Relaxed structures: Fm-3m GeTe(110) on Pn-3m Cu2O(110)

1 cell of GeTe(110) on 1 of Cu2O(110), with [1-10] along [001]; the film is strained by +0.9% and +0.9% in the plane and −0.4% along its normal. The learned potential PET-MAD placed the film on the substrate, for up to three pairs of terminations. DFT then relaxed up to 6 Å on each side of the interface, with the rest of the substrate held and the rest of the film rigid, and the same atoms of each slab alone.

The interface (32 Cu, 11 Ge, 16 O and 11 Te atoms), relaxed in r2SCAN+rVV10:
70
Lattice="4.2398 0 0 0 5.996 0 0 0 60.48" pbc="T T F"
Cu 1.817 3.002 7.535
O 2.245 0.005 8.218
O 0.049 3.002 8.188
Cu 3.363 1.411 8.347
Cu 3.365 4.595 8.351
Cu 1.143 0.005 9.665
Cu 0.923 2.997 9.851
O 0.05 0.005 11.165
Cu 3.24 1.518 11.208
O 2.153 3.004 11.231
Cu 3.244 4.486 11.202
Cu 1.06 0 12.687
Cu 1.06 2.998 12.687
O 2.12 0 14.186
Cu 3.18 1.499 14.186
O 0 2.998 14.186
Cu 3.18 4.497 14.186
Cu 1.06 0 15.684
Cu 1.06 2.998 15.684
O 0 0 17.183
Cu 3.18 1.499 17.183
O 2.12 2.998 17.183
Cu 3.18 4.497 17.183
Cu 1.06 0 18.683
Cu 1.06 2.998 18.683
O 2.12 0 20.181
Cu 3.18 1.499 20.181
O 0 2.998 20.181
Cu 3.18 4.497 20.181
Cu 1.06 0 21.68
Cu 1.06 2.998 21.68
O 0 0 23.18
Cu 3.18 1.499 23.18
O 2.12 2.998 23.18
Cu 3.18 4.497 23.18
Cu 1.06 0 24.678
Cu 1.06 2.998 24.678
Cu 3.209 1.495 26.174
O 0.022 3 26.183
Cu 3.205 4.5 26.153
O 2.14 5.995 26.154
Cu 1.137 3.003 27.648
Cu 1.053 5.976 27.637
Cu 3.236 1.474 28.99
O 2.202 2.972 29.103
Cu 3.232 4.452 29.118
O 0.048 5.955 29.176
Cu 1.579 5.95 30.317
Ge 2.171 4.331 31.93
Te 2.203 1.668 32.047
Ge 0.105 1.468 33.949
Te 0.018 4.634 33.856
Te 2.168 1.691 36.146
Ge 2.202 4.439 36.158
Ge 0.046 1.674 38.179
Te 0.046 4.672 38.179
Te 2.166 1.674 40.273
Ge 2.166 4.672 40.273
Ge 0.046 1.674 42.366
Te 0.046 4.672 42.366
Te 2.166 1.674 44.46
Ge 2.166 4.672 44.46
Ge 0.046 1.674 46.554
Te 0.046 4.672 46.554
Ge 2.169 4.889 48.498
Te 2.167 1.608 48.574
Te 0.049 4.601 50.81
Ge 0.05 1.76 51.037
Ge 2.171 4.856 52.633
Te 2.167 1.578 52.907

The strained slab of Fm-3m GeTe(110) alone (11 Ge and 11 Te atoms), relaxed in r2SCAN+rVV10:
22
Lattice="4.2398 0 0 0 5.996 0 0 0 34.56" pbc="T T F"
Te 2.205 1.425 6.791
Ge 2.206 4.738 7.02
Ge 0.086 1.596 8.67
Te 0.086 4.452 8.856
Te 2.203 1.461 11.029
Ge 2.203 4.743 11.138
Ge 0.083 1.513 13.092
Te 0.083 4.511 13.092
Te 2.203 1.513 15.186
Ge 2.203 4.511 15.186
Ge 0.083 1.513 17.279
Te 0.083 4.511 17.279
Te 2.203 1.513 19.373
Ge 2.203 4.511 19.373
Ge 0.083 1.513 21.467
Te 0.083 4.511 21.467
Ge 2.205 4.729 23.411
Te 2.203 1.447 23.487
Te 0.086 4.44 25.723
Ge 0.086 1.599 25.95
Ge 2.207 4.695 27.546
Te 2.203 1.417 27.82
